Relaxed structures: P21/c Pb2O3(100) on P63/m Si3N4(10-10)

1 cell of Pb2O3(100) on 2 of Si3N4(10-10), with [010] along [0001]; the film is strained by +2.6% and −2.9% in the plane and +0.5% along its normal. The learned potential PET-MAD placed the film on the substrate, for up to three pairs of terminations. DFT then relaxed up to 6 Å on each side of the interface, with the rest of the substrate held and the rest of the film rigid, and the same atoms of each slab alone.

The interface (48 N, 48 O, 32 Pb and 36 Si atoms), relaxed in r2SCAN+rVV10:
164
Lattice="5.8054 0 0 0 7.5971 0 0 0 60.48" pbc="T T F"
N 2.179 3.792 7.135
N 5.082 3.792 7.135
N 2.175 6.566 7.253
N 5.078 6.566 7.253
Si 0.724 7.366 7.314
Si 3.627 7.366 7.314
N 0.725 1.39 7.436
N 3.628 1.39 7.436
Si 2.177 2.332 7.841
Si 5.08 2.332 7.841
Si 2.178 5.009 8.208
Si 5.08 5.009 8.208
N 0.726 5.274 9.163
N 3.629 5.274 9.163
N 2.177 2.349 9.597
N 5.08 2.349 9.597
Si 0.726 2.409 10.54
Si 3.629 2.409 10.54
Si 0.724 5.399 10.9
Si 3.627 5.399 10.9
N 2.175 6.233 11.342
N 5.078 6.233 11.342
N 0.725 1.015 11.558
N 3.628 1.015 11.558
N 0.725 3.803 11.564
N 3.628 3.803 11.564
Si 2.177 0.215 12.051
Si 5.08 0.215 12.051
Si 0.726 3.583 13.287
Si 3.628 3.583 13.287
N 2.177 0 13.765
N 5.08 0 13.765
N 2.177 2.776 13.786
N 5.08 2.776 13.786
N 0.726 5.169 13.987
N 3.628 5.169 13.987
Si 2.177 6.005 14.436
Si 5.08 6.005 14.436
Si 2.177 1.377 14.809
Si 5.08 1.377 14.809
N 0.726 1.406 15.757
N 3.628 1.406 15.757
N 2.177 6.191 16.159
N 5.08 6.191 16.159
Si 0.726 6.22 17.108
Si 3.628 6.22 17.108
Si 0.726 1.592 17.481
Si 3.628 1.592 17.481
N 2.177 2.428 17.93
N 5.08 2.428 17.93
N 0.726 4.821 18.131
N 3.628 4.821 18.131
N 0.726 0 18.151
N 3.628 0 18.151
Si 2.177 4.014 18.63
Si 5.08 4.014 18.63
Si 0.726 7.382 19.866
Si 3.628 7.382 19.866
N 5.08 3.795 20.329
N 2.176 6.575 20.332
N 5.08 6.572 20.318
N 2.177 3.771 20.384
N 0.72 1.356 20.604
N 3.635 1.357 20.601
Si 5.08 2.224 21.041
Si 2.179 2.166 21.062
Si 2.175 5.198 21.378
Si 5.078 5.188 21.354
N 0.713 5.266 22.287
N 3.637 5.271 22.283
N 5.079 2.512 22.74
N 2.182 2.129 22.872
Si 0.661 2.633 23.772
Si 3.701 2.653 23.79
Si 0.707 5.492 24.029
Si 3.663 5.505 24.024
Si 2.175 0.56 24.223
N 2.18 6.461 24.275
N 5.088 6.409 24.467
N 0.827 3.974 24.702
N 3.619 4.003 24.724
N 0.687 1.18 24.76
N 3.656 1.188 24.757
Si 5.061 0.326 25.329
Pb 2.131 3.424 26.716
O 5.066 0.193 26.939
O 0.519 4.915 27.317
Pb 1.746 6.931 27.342
O 1.3 1.743 28.441
O 3.222 5.471 28.467
Pb 5.214 4.758 29.043
Pb 5.232 0.985 29.116
O 4.136 2.824 29.146
O 0.561 6.71 29.364
O 3.413 0.294 30.1
O 1.21 4.086 30.309
Pb 2.284 2.185 30.362
Pb 2.42 5.893 30.429
O 4.386 5.178 31.024
O 0.35 1.415 31.105
O 3.121 2.531 32.307
O 1.646 6.327 32.308
Pb 5.322 3.195 32.44
Pb 5.25 6.989 32.435
Pb 2.416 0.887 34.017
Pb 2.348 4.689 34.018
O 0.214 1.546 34.145
O 4.551 5.345 34.145
O 3.299 2.662 35.401
O 1.466 6.46 35.402
Pb 5.254 1.884 36.088
Pb 5.315 5.683 36.09
O 0.557 3.769 36.253
O 4.207 7.567 36.255
O 1.306 1.234 37.191
O 3.46 5.031 37.194
Pb 2.412 3.119 37.358
Pb 2.353 6.917 37.36
O 4.367 2.337 38.048
O 0.396 6.14 38.048
O 1.646 3.454 39.302
O 3.121 7.254 39.301
Pb 5.322 0.322 39.434
Pb 5.25 4.115 39.429
Pb 2.348 1.815 41.012
Pb 2.416 5.61 41.011
O 4.551 2.471 41.139
O 0.214 6.269 41.139
O 1.466 3.586 42.396
O 3.299 7.386 42.395
Pb 5.315 2.809 43.084
Pb 5.254 6.607 43.082
O 0.557 0.895 43.247
O 4.207 4.693 43.25
O 3.46 2.157 44.188
O 1.306 5.957 44.185
Pb 2.412 0.245 44.352
Pb 2.353 4.043 44.354
O 0.396 3.266 45.042
O 4.367 7.06 45.042
O 1.646 0.58 46.296
O 3.121 4.38 46.295
Pb 5.25 1.241 46.423
Pb 5.322 5.045 46.428
Pb 2.416 2.736 48.005
Pb 2.348 6.539 48.006
O 0.214 3.395 48.133
O 4.551 7.194 48.133
O 1.494 0.713 49.463
O 3.275 4.514 49.462
Pb 5.269 3.776 50.065
Pb 5.304 7.575 50.066
O 4.2 1.859 50.187
O 0.567 5.658 50.183
O 1.233 3.056 51.219
O 3.538 6.855 51.222
Pb 2.367 1.143 51.416
Pb 2.401 4.94 51.413
O 0.306 0.455 52.089
O 4.465 4.252 52.087
O 3.242 1.593 53.201
O 1.524 5.388 53.196
Pb 5.243 2.405 53.327
Pb 5.329 6.204 53.323

The strained slab of P21/c Pb2O3(100) alone (48 O and 32 Pb atoms), relaxed in r2SCAN+rVV10:
80
Lattice="5.8054 0 0 0 7.5971 0 0 0 40.32" pbc="T T F"
Pb 2.372 3.51 7.099
Pb 2.386 7.309 7.098
O 4.404 0.501 7.209
O 0.354 4.299 7.208
O 1.554 1.661 8.31
O 3.203 5.461 8.309
Pb 5.294 0.972 8.973
Pb 5.269 4.77 8.972
O 4.11 2.857 9.146
O 0.645 6.655 9.147
O 3.455 0.253 10.189
O 1.301 4.052 10.188
Pb 2.354 2.131 10.327
Pb 2.402 5.93 10.327
O 0.351 1.405 10.92
O 4.405 5.201 10.92
O 3.116 2.516 12.248
O 1.641 6.312 12.249
Pb 5.317 3.18 12.38
Pb 5.244 6.973 12.376
Pb 2.41 0.872 13.958
Pb 2.343 4.674 13.959
O 0.209 1.53 14.086
O 4.546 5.329 14.086
O 3.293 2.647 15.342
O 1.46 6.444 15.343
Pb 5.249 1.869 16.029
Pb 5.309 5.668 16.031
O 0.551 3.754 16.194
O 4.202 7.551 16.196
O 1.301 1.219 17.132
O 3.455 5.015 17.135
Pb 2.406 3.103 17.299
Pb 2.348 6.901 17.3
O 4.362 2.321 17.989
O 0.391 6.124 17.988
O 1.641 3.438 19.243
O 3.116 7.239 19.242
Pb 5.317 0.306 19.375
Pb 5.244 4.099 19.37
Pb 2.343 1.8 20.953
Pb 2.41 5.595 20.952
O 4.546 2.455 21.08
O 0.209 6.254 21.08
O 1.46 3.57 22.337
O 3.293 7.37 22.336
Pb 5.309 2.794 23.025
Pb 5.249 6.592 23.023
O 0.551 0.88 23.188
O 4.202 4.677 23.19
O 3.455 2.142 24.129
O 1.301 5.942 24.126
Pb 2.406 0.229 24.293
Pb 2.348 4.027 24.295
O 0.391 3.25 24.983
O 4.362 7.045 24.983
O 1.641 0.564 26.237
O 3.116 4.365 26.236
Pb 5.244 1.226 26.364
Pb 5.317 5.029 26.368
Pb 2.41 2.721 27.946
Pb 2.343 6.523 27.947
O 0.209 3.38 28.074
O 4.546 7.178 28.074
O 1.488 0.697 29.403
O 3.27 4.498 29.403
Pb 5.264 3.76 30.006
Pb 5.299 7.559 30.006
O 4.195 1.843 30.128
O 0.561 5.643 30.124
O 1.228 3.04 31.16
O 3.532 6.84 31.163
Pb 2.362 1.127 31.356
Pb 2.396 4.925 31.354
O 0.301 0.439 32.03
O 4.459 4.236 32.028
O 3.237 1.578 33.142
O 1.518 5.372 33.136
Pb 5.237 2.39 33.268
Pb 5.324 6.189 33.263
